Relaxed structures from a DFT study of Ga on Ge's site at the perfect screw dislocation in Ge (Fd-3m)

They can include metastable forms and reference structures, such as a clean host or a free molecule. Learned potentials proposed many of the starting structures, and made any amorphous part.

The defect in the dipole's cell (GaGe575), relaxed in r2SCAN:
576
Lattice="21.2816 -19.7002 2.0054 20.7081 19.7002 -2.014 0 0 16.0607" pbc="T T T"
Ge 30.173 10.251 -1.003
Ge 27.837 9.482 -0.776
Ge 13.866 6.906 -0.661
Ge 13.869 9.365 -0.725
Ge 25.523 6.194 -0.565
Ge 16.187 10.207 -0.585
Ge 23.174 10.285 -0.57
Ge 25.486 13.59 -0.609
Ge 18.553 6.138 -0.491
Ge 20.868 6.981 -0.481
Ge 20.856 9.443 -0.526
Ge 16.183 12.669 -0.548
Ge 23.166 12.748 -0.517
Ge 18.499 13.507 -0.474
Ge 18.586 3.679 -0.344
Ge 18.477 15.967 -0.333
Ge 20.782 16.822 -0.314
Ge 20.717 19.278 -0.052
Ge 14.188 -0.473 0.049
Ge 16.447 0.379 -0.033
Ge 40.808 0.402 0.006
Ge 5.837 0.474 0.085
Ge 30.076 0.539 0.31
Ge 25.744 -3.662 0.397
Ge 14.114 -2.938 0.375
Ge 5.714 2.923 0.374
Ge 36.07 3.618 0.405
Ge 33.757 2.748 0.532
Ge 28.056 -2.829 0.558
Ge 8.046 3.675 0.629
Ge 11.825 -6.296 0.749
Ge 11.834 -3.875 0.669
Ge 8.045 6.155 0.732
Ge 30.463 -6.96 0.876
Ge 31.352 6.968 0.881
Ge 10.36 9.427 1.008
Ge 31.359 9.43 0.953
Ge 9.471 -6.988 1.084
Ge 10.359 6.959 1.089
Ge 32.781 -6.151 1.219
Ge 28.997 6.28 1.211
Ge 12.696 10.202 1.235
Ge 28.987 3.862 1.289
Ge 26.677 10.289 1.284
Ge 26.673 12.758 1.346
Ge 32.751 -3.682 1.352
Ge 7.063 -2.774 1.439
Ge 12.751 2.8 1.403
Ge 15.049 6.107 1.395
Ge 17.36 9.402 1.439
Ge 24.35 9.472 1.42
Ge 15.007 13.487 1.446
Ge 15.07 3.644 1.549
Ge 22.042 6.168 1.534
Ge 17.369 6.942 1.49
Ge 24.358 7.01 1.454
Ge 19.677 10.243 1.481
Ge 19.667 12.703 1.528
Ge 21.98 13.546 1.516
Ge 4.749 -3.64 1.562
Ge 35.095 -2.957 1.583
Ge 26.711 2.918 1.586
Ge 10.752 -0.566 1.675
Ge 19.762 2.857 1.699
Ge 22.069 3.706 1.675
Ge 21.95 16.004 1.664
Ge 34.975 -0.505 1.9
Ge 26.642 0.454 1.916
Ge 17.541 -0.453 2.035
Ge 24.382 -0.398 1.992
Ge 2.29 0.44 1.988
Ge 12.969 0.371 1.964
Ge 19.843 0.402 1.982
Ge 37.292 0.367 1.993
Ge 6.972 -0.339 2.115
Ge 20.039 -16.842 2.279
Ge 22.343 -15.985 2.298
Ge 22.239 -3.696 2.302
Ge 17.595 -2.911 2.279
Ge 24.545 -2.846 2.345
Ge 22.32 -13.527 2.436
Ge 19.957 -7 2.441
Ge 15.287 -3.754 2.384
Ge 37.256 2.818 2.362
Ge 4.543 3.743 2.388
Ge 17.655 -12.768 2.48
Ge 24.633 -12.685 2.511
Ge 17.648 -10.304 2.533
Ge 24.633 -10.226 2.545
Ge 19.966 -9.461 2.487
Ge 15.301 -6.213 2.526
Ge 22.271 -6.156 2.45
Ge 15.335 -13.612 2.574
Ge 26.957 -6.925 2.617
Ge 29.332 -3.629 2.649
Ge 10.623 -2.892 2.615
Ge 12.986 -9.498 2.739
Ge 26.946 -9.38 2.685
Ge 12.988 -7.047 2.743
Ge 32.548 3.637 2.669
Ge 29.278 -6.097 2.805
Ge 9.199 3.01 2.763
Ge 32.547 6.106 2.807
Ge 9.101 0.6 3.047
Ge 30.117 0.606 2.959
Ge 30.176 10.264 3.019
Ge 33.972 -7.043 3.236
Ge 8.298 -6.13 3.163
Ge 30.19 3.014 3.213
Ge 11.547 6.118 3.167
Ge 8.313 -3.655 3.283
Ge 11.55 3.646 3.314
Ge 27.847 7.018 3.286
Ge 13.862 9.399 3.295
Ge 27.844 9.479 3.271
Ga 31.613 -2.88 3.356
Ge 13.872 6.933 3.361
Ge 16.188 10.215 3.431
Ge 23.171 10.276 3.443
Ge 25.482 13.578 3.394
Ge 18.545 6.13 3.521
Ge 25.524 6.199 3.459
Ge 20.862 6.974 3.53
Ge 20.853 9.435 3.486
Ge 16.177 12.675 3.464
Ge 23.164 12.738 3.495
Ge 18.493 13.515 3.543
Ge 36.277 -3.753 3.594
Ge 3.544 -2.837 3.63
Ge 16.262 2.818 3.615
Ge 25.545 3.74 3.589
Ge 38.585 -2.915 3.696
Ge 23.239 2.892 3.705
Ge 18.575 3.669 3.667
Ge 18.471 15.977 3.686
Ge 20.775 16.826 3.707
Ge 38.533 -0.456 3.942
Ge 27.981 -0.348 3.862
Ge 3.378 -0.392 3.986
Ge 21.008 -0.421 4.02
Ge 16.308 0.37 3.989
Ge 23.292 0.436 3.989
Ge 33.944 0.371 4.033
Ge 40.833 0.401 3.992
Ge 20.694 19.281 3.991
Ge 13.988 -0.489 4.099
Ge 5.636 0.461 4.066
Ge 23.521 -16.806 4.278
Ge 18.859 -16.031 4.321
Ge 18.765 -3.73 4.304
Ge 21.071 -2.877 4.279
Ge 31.748 -0.596 4.322
Ge 18.791 -6.19 4.443
Ge 25.747 -3.636 4.421
Ge 14.111 -2.938 4.389
Ge 5.711 2.924 4.391
Ge 36.069 3.649 4.431
Ge 18.834 -13.568 4.467
Ge 25.809 -13.499 4.521
Ge 21.149 -12.721 4.454
Ge 21.143 -10.258 4.497
Ge 23.461 -9.415 4.537
Ge 16.476 -7.029 4.521
Ge 23.456 -6.951 4.484
Ge 28.068 -2.794 4.507
Ge 14.167 -12.789 4.63
Ge 16.48 -9.49 4.556
Ge 25.775 -6.105 4.577
Ge 11.778 -3.688 4.645
Ge 33.757 2.798 4.58
Ge 28.129 -12.68 4.695
Ge 14.165 -10.332 4.696
Ge 28.133 -10.223 4.707
Ge 7.99 3.863 4.684
Ge 11.781 -6.168 4.75
Ge 8.001 6.283 4.762
Ge 30.474 -6.967 4.877
Ge 31.359 6.948 4.885
Ge 30.459 -9.43 4.96
Ge 10.365 9.435 5.021
Ge 31.356 9.415 4.963
Ge 9.465 -6.969 5.111
Ge 10.354 6.973 5.097
Ge 32.831 -6.28 5.241
Ge 29.043 6.15 5.245
Ge 32.833 -3.862 5.273
Ge 29.047 3.672 5.349
Ge 12.697 10.206 5.285
Ge 26.659 10.314 5.298
Ge 7.073 -2.816 5.419
Ge 12.761 2.761 5.45
Ge 15.048 6.09 5.408
Ge 24.344 9.471 5.436
Ge 26.657 12.77 5.365
Ge 22.034 6.171 5.548
Ge 17.368 6.935 5.506
Ge 24.349 7.01 5.471
Ge 17.361 9.399 5.452
Ge 19.68 10.241 5.494
Ge 19.672 12.703 5.538
Ge 15.014 13.483 5.471
Ge 21.989 13.549 5.528
Ge 4.755 -3.661 5.563
Ge 35.104 -2.952 5.613
Ge 26.715 2.916 5.603
Ge 15.078 3.622 5.568
Ge 9.069 0.552 5.689
Ge 19.754 2.858 5.71
Ge 22.06 3.711 5.686
Ge 21.962 16.011 5.674
Ge 35.182 -0.484 5.932
Ge 26.841 0.466 5.889
Ge 17.536 -0.457 6
Ge 6.854 -0.387 5.979
Ge 24.519 -0.389 6.002
Ge 19.819 0.401 5.969
Ge 37.437 0.372 6.012
Ge 12.851 0.326 6.128
Ge 2.286 0.437 6.056
Ge 20.046 -16.844 6.288
Ge 22.351 -15.993 6.309
Ge 22.248 -3.685 6.323
Ge 17.586 -2.912 6.285
Ge 22.328 -13.532 6.449
Ge 15.281 -3.76 6.402
Ge 24.559 -2.837 6.372
Ge 37.277 2.818 6.364
Ge 4.54 3.743 6.401
Ge 17.66 -12.753 6.499
Ge 24.643 -12.688 6.526
Ge 17.654 -10.293 6.55
Ge 19.971 -9.451 6.506
Ge 19.963 -6.991 6.461
Ge 15.3 -6.219 6.533
Ge 22.278 -6.147 6.468
Ge 15.344 -13.592 6.602
Ge 24.637 -10.228 6.559
Ge 26.958 -6.943 6.623
Ge 9.199 2.877 6.63
Ge 12.979 -9.498 6.723
Ge 26.962 -9.41 6.692
Ge 12.978 -7.037 6.707
Ge 29.288 -3.65 6.656
Ge 32.513 3.635 6.712
Ge 29.282 -6.122 6.813
Ge 10.625 -3.021 6.777
Ge 32.526 6.109 6.833
Ge 31.722 -0.607 6.939
Ge 30.173 10.25 7.028
Ge 10.722 -0.611 7.062
Ge 8.277 -6.127 7.188
Ge 31.649 -3.025 7.213
Ge 11.527 6.111 7.174
Ge 33.976 -7.04 7.301
Ge 8.274 -3.657 7.331
Ge 11.51 3.637 7.297
Ge 27.836 7.029 7.251
Ge 13.873 9.356 7.306
Ge 27.837 9.48 7.256
Ge 30.201 2.87 7.378
Ge 13.867 6.899 7.372
Ge 16.188 10.204 7.446
Ge 25.487 13.59 7.422
Ge 18.553 6.138 7.539
Ge 25.524 6.193 7.466
Ge 20.868 6.981 7.549
Ge 20.857 9.442 7.504
Ge 23.175 10.285 7.46
Ge 16.187 12.666 7.48
Ge 23.167 12.748 7.513
Ge 36.286 -3.757 7.607
Ge 3.566 -2.84 7.636
Ge 16.281 2.825 7.642
Ge 25.539 3.734 7.607
Ge 18.501 13.506 7.557
Ge 38.587 -2.913 7.725
Ge 23.23 2.892 7.711
Ge 18.586 3.679 7.686
Ge 18.481 15.967 7.698
Ge 20.785 16.822 7.718
Ge 33.849 0.318 7.886
Ge 38.531 -0.457 8.008
Ge 3.519 -0.391 8.008
Ge 20.983 -0.42 8.008
Ge 27.858 -0.389 8.027
Ge 16.446 0.378 7.997
Ge 23.285 0.433 7.955
Ge 40.811 0.404 8.035
Ge 20.718 19.278 7.978
Ge 14.188 -0.474 8.079
Ge 5.837 0.473 8.115
Ge 23.515 -16.804 8.305
Ge 18.871 -16.022 8.332
Ge 18.755 -3.725 8.316
Ge 21.061 -2.876 8.291
Ge 30.077 0.544 8.324
Ge 25.759 -3.659 8.436
Ge 14.112 -2.939 8.405
Ge 5.714 2.923 8.404
Ge 36.073 3.622 8.433
Ge 18.842 -13.563 8.478
Ge 25.811 -13.498 8.546
Ge 21.155 -12.719 8.465
Ge 21.147 -10.259 8.51
Ge 16.466 -7.029 8.538
Ge 23.457 -6.956 8.499
Ge 18.781 -6.186 8.457
Ge 14.15 -12.777 8.649
Ge 16.474 -9.49 8.573
Ge 23.463 -9.417 8.551
Ge 25.777 -6.122 8.59
Ge 28.081 -2.82 8.572
Ge 33.76 2.753 8.559
Ge 14.147 -10.308 8.71
Ge 11.833 -3.876 8.698
Ge 8.046 3.674 8.659
Ge 28.123 -12.66 8.761
Ge 28.129 -10.206 8.753
Ge 11.825 -6.296 8.779
Ge 8.045 6.154 8.762
Ge 30.466 -6.963 8.894
Ge 31.352 6.968 8.911
Ge 30.466 -9.431 8.978
Ge 10.36 9.424 9.037
Ge 31.358 9.429 8.984
Ge 9.471 -6.988 9.115
Ge 10.36 6.956 9.119
Ge 28.998 6.275 9.245
Ge 32.782 -6.163 9.256
Ge 28.992 3.854 9.324
Ge 12.698 10.193 9.264
Ge 26.677 10.289 9.315
Ge 32.773 -3.681 9.354
Ge 12.751 2.799 9.433
Ge 15.051 6.103 9.427
Ge 26.673 12.758 9.377
Ge 7.064 -2.774 9.468
Ge 17.37 6.94 9.52
Ge 24.358 7.01 9.485
Ge 17.362 9.4 9.47
Ge 24.35 9.471 9.45
Ge 19.679 10.242 9.511
Ge 15.013 13.482 9.476
Ge 21.982 13.545 9.546
Ge 4.75 -3.64 9.592
Ge 35.109 -2.941 9.619
Ge 26.711 2.917 9.616
Ge 15.07 3.641 9.58
Ge 22.042 6.168 9.564
Ge 19.669 12.702 9.558
Ge 10.752 -0.567 9.705
Ge 19.761 2.857 9.73
Ge 22.068 3.706 9.706
Ge 21.954 16.004 9.693
Ge 34.985 -0.491 9.915
Ge 26.639 0.453 9.943
Ge 24.38 -0.397 10.023
Ge 2.291 0.44 10.018
Ge 12.969 0.37 9.994
Ge 19.842 0.402 10.012
Ge 37.303 0.37 10.021
Ge 17.54 -0.453 10.066
Ge 6.973 -0.339 10.145
Ge 20.04 -16.84 10.309
Ge 22.345 -15.983 10.329
Ge 22.239 -3.696 10.332
Ge 17.591 -2.911 10.309
Ge 15.284 -3.755 10.415
Ge 24.546 -2.844 10.374
Ge 37.256 2.82 10.391
Ge 4.543 3.743 10.418
Ge 22.322 -13.524 10.467
Ge 17.657 -12.766 10.51
Ge 24.636 -12.681 10.542
Ge 19.967 -9.46 10.517
Ge 19.957 -6.999 10.472
Ge 22.271 -6.155 10.48
Ge 15.337 -13.609 10.604
Ge 17.649 -10.303 10.563
Ge 24.637 -10.22 10.576
Ge 26.96 -6.916 10.648
Ge 15.299 -6.213 10.557
Ge 10.623 -2.893 10.645
Ge 26.954 -9.375 10.715
Ge 29.315 -3.648 10.715
Ge 32.55 3.635 10.695
Ge 12.985 -9.499 10.769
Ge 12.987 -7.047 10.774
Ge 29.299 -6.122 10.841
Ge 9.199 3.009 10.793
Ge 32.545 6.105 10.838
Ge 30.101 0.591 10.962
Ge 30.175 10.264 11.049
Ge 9.101 0.599 11.078
Ge 8.298 -6.13 11.194
Ge 30.197 3 11.248
Ge 11.548 6.116 11.198
Ge 33.98 -7.054 11.262
Ge 8.313 -3.655 11.313
Ge 11.551 3.645 11.344
Ge 27.847 7.016 11.317
Ge 13.864 9.396 11.326
Ge 27.844 9.478 11.302
Ge 31.628 -2.891 11.384
Ge 13.872 6.931 11.391
Ge 25.483 13.579 11.424
Ge 25.524 6.198 11.49
Ge 20.853 9.435 11.517
Ge 16.189 10.213 11.461
Ge 23.171 10.277 11.473
Ge 16.18 12.673 11.497
Ge 23.164 12.738 11.525
Ge 36.281 -3.758 11.624
Ge 16.262 2.817 11.647
Ge 25.544 3.739 11.62
Ge 18.545 6.13 11.552
Ge 20.862 6.974 11.56
Ge 18.495 13.514 11.573
Ge 38.589 -2.915 11.726
Ge 3.547 -2.836 11.66
Ge 23.238 2.892 11.736
Ge 18.575 3.668 11.698
Ge 18.476 15.976 11.715
Ge 20.779 16.826 11.735
Ge 27.972 -0.345 11.896
Ge 38.535 -0.456 11.973
Ge 3.379 -0.392 12.016
Ge 16.308 0.37 12.02
Ge 23.291 0.437 12.021
Ge 40.835 0.4 12.023
Ge 20.694 19.28 12.022
Ge 13.988 -0.489 12.129
Ge 21.007 -0.421 12.05
Ge 33.966 0.364 12.052
Ge 5.636 0.461 12.096
Ge 23.521 -16.806 12.309
Ge 18.763 -3.731 12.332
Ge 21.068 -2.878 12.307
Ge 31.75 -0.572 12.342
Ge 18.861 -16.03 12.352
Ge 25.747 -3.638 12.448
Ge 14.11 -2.939 12.42
Ge 5.712 2.924 12.421
Ge 18.834 -13.568 12.497
Ge 21.15 -12.72 12.485
Ge 21.143 -10.258 12.527
Ge 23.456 -6.951 12.513
Ge 18.789 -6.19 12.473
Ge 36.066 3.64 12.464
Ge 25.808 -13.499 12.552
Ge 16.479 -9.491 12.586
Ge 23.462 -9.415 12.568
Ge 16.475 -7.03 12.551
Ge 25.776 -6.106 12.61
Ge 28.066 -2.781 12.569
Ge 33.748 2.794 12.61
Ge 14.166 -12.791 12.66
Ge 28.129 -12.682 12.725
Ge 14.164 -10.334 12.727
Ge 28.131 -10.225 12.739
Ge 11.777 -3.688 12.676
Ge 7.99 3.863 12.715
Ge 11.78 -6.168 12.781
Ge 8.001 6.283 12.793
Ge 30.468 -6.981 12.921
Ge 31.358 6.947 12.916
Ge 30.459 -9.442 12.994
Ge 31.356 9.415 12.993
Ge 9.465 -6.969 13.141
Ge 10.355 6.972 13.129
Ge 10.364 9.433 13.056
Ge 32.824 -6.298 13.257
Ge 32.826 -3.877 13.328
Ge 29.042 6.146 13.275
Ge 12.695 10.211 13.308
Ge 26.658 10.315 13.327
Ge 7.074 -2.815 13.45
Ge 29.048 3.666 13.382
Ge 15.048 6.091 13.439
Ge 26.656 12.772 13.395
Ge 12.761 2.761 13.481
Ge 17.368 6.935 13.536
Ge 24.348 7.01 13.501
Ge 17.361 9.399 13.484
Ge 24.343 9.471 13.467
Ge 19.68 10.241 13.525
Ge 15.013 13.485 13.5
Ge 4.756 -3.66 13.593
Ge 35.109 -2.947 13.636
Ge 26.714 2.916 13.634
Ge 15.078 3.622 13.599
Ge 22.033 6.171 13.578
Ge 19.672 12.703 13.57
Ge 21.988 13.549 13.558
Ge 9.07 0.553 13.72
Ge 19.753 2.858 13.741
Ge 22.06 3.711 13.717
Ge 21.962 16.011 13.704
Ge 26.84 0.466 13.93
Ge 17.536 -0.457 14.031
Ge 35.182 -0.483 13.968
Ge 6.855 -0.387 14.01
Ge 24.517 -0.389 14.032
Ge 19.819 0.401 14
Ge 37.44 0.37 14.043
Ge 2.286 0.437 14.087
Ge 12.851 0.326 14.159
Ge 20.046 -16.845 14.319
Ge 22.351 -15.994 14.34
Ge 22.244 -3.687 14.348
Ge 17.586 -2.913 14.315
Ge 15.281 -3.76 14.433
Ge 24.554 -2.838 14.398
Ge 37.276 2.815 14.398
Ge 4.54 3.743 14.431
Ge 22.328 -13.533 14.48
Ge 17.657 -12.758 14.529
Ge 19.969 -9.454 14.535
Ge 19.961 -6.993 14.49
Ge 22.277 -6.149 14.498
Ge 15.339 -13.599 14.632
Ge 24.642 -12.689 14.557
Ge 17.651 -10.296 14.58
Ge 24.635 -10.229 14.59
Ge 15.3 -6.22 14.563
Ge 26.96 -9.412 14.724
Ge 12.978 -7.038 14.738
Ge 26.954 -6.946 14.657
Ge 29.275 -3.655 14.708
Ge 9.2 2.877 14.66
Ge 32.509 3.631 14.746
Ge 12.979 -9.499 14.753
Ge 10.625 -3.021 14.809
Ge 29.277 -6.128 14.854
Ge 32.524 6.107 14.863
Ge 31.719 -0.632 14.986
Ge 10.722 -0.611 15.093
Ge 8.277 -6.126 15.219
Ge 11.527 6.112 15.206
Ge 33.973 -7.035 15.333
Ge 31.634 -3.047 15.261
Ge 11.51 3.638 15.327
Ge 27.835 7.031 15.279
Ge 8.274 -3.656 15.362
Ge 30.199 2.862 15.412
Ge 36.285 -3.757 15.64
Ge 25.539 3.735 15.638
Ge 38.587 -2.913 15.748
Ge 3.566 -2.84 15.666
Ge 16.281 2.826 15.672
Ge 23.23 2.892 15.741
Ge 33.847 0.308 15.924
Ge 38.527 -0.46 16.043
Ge 3.519 -0.391 16.038
Ge 20.983 -0.421 16.038
Ge 23.285 0.433 15.987
Ge 27.858 -0.397 16.063
Ge 23.515 -16.805 16.335
Ge 18.757 -3.725 16.345
Ge 21.063 -2.877 16.32
Ge 18.87 -16.024 16.362
Ge 18.84 -13.566 16.509
Ge 21.153 -12.721 16.495
Ge 21.144 -10.262 16.54
Ge 23.453 -6.96 16.529
Ge 18.782 -6.187 16.487
Ge 25.81 -13.499 16.577
Ge 16.473 -9.491 16.603
Ge 23.46 -9.42 16.581
Ge 16.466 -7.03 16.568
Ge 25.771 -6.124 16.623
Ge 14.148 -12.779 16.68
Ge 14.146 -10.309 16.74
Ge 28.122 -12.66 16.792
Ge 28.128 -10.207 16.786
Ge 30.463 -9.428 17.011
